Relaxed crystal structures

Ti3Mn (Fm-3m), relaxed in r2SCAN:
{"group": "Fm-3m", "cell": {"a": 6.417}, "sites": [["Mn", "4a", 0, 0, 0], ["Ti", "4b", 0.5, 0.5, 0.5], ["Ti", "8c", 0.25, 0.25, 0.25]]}
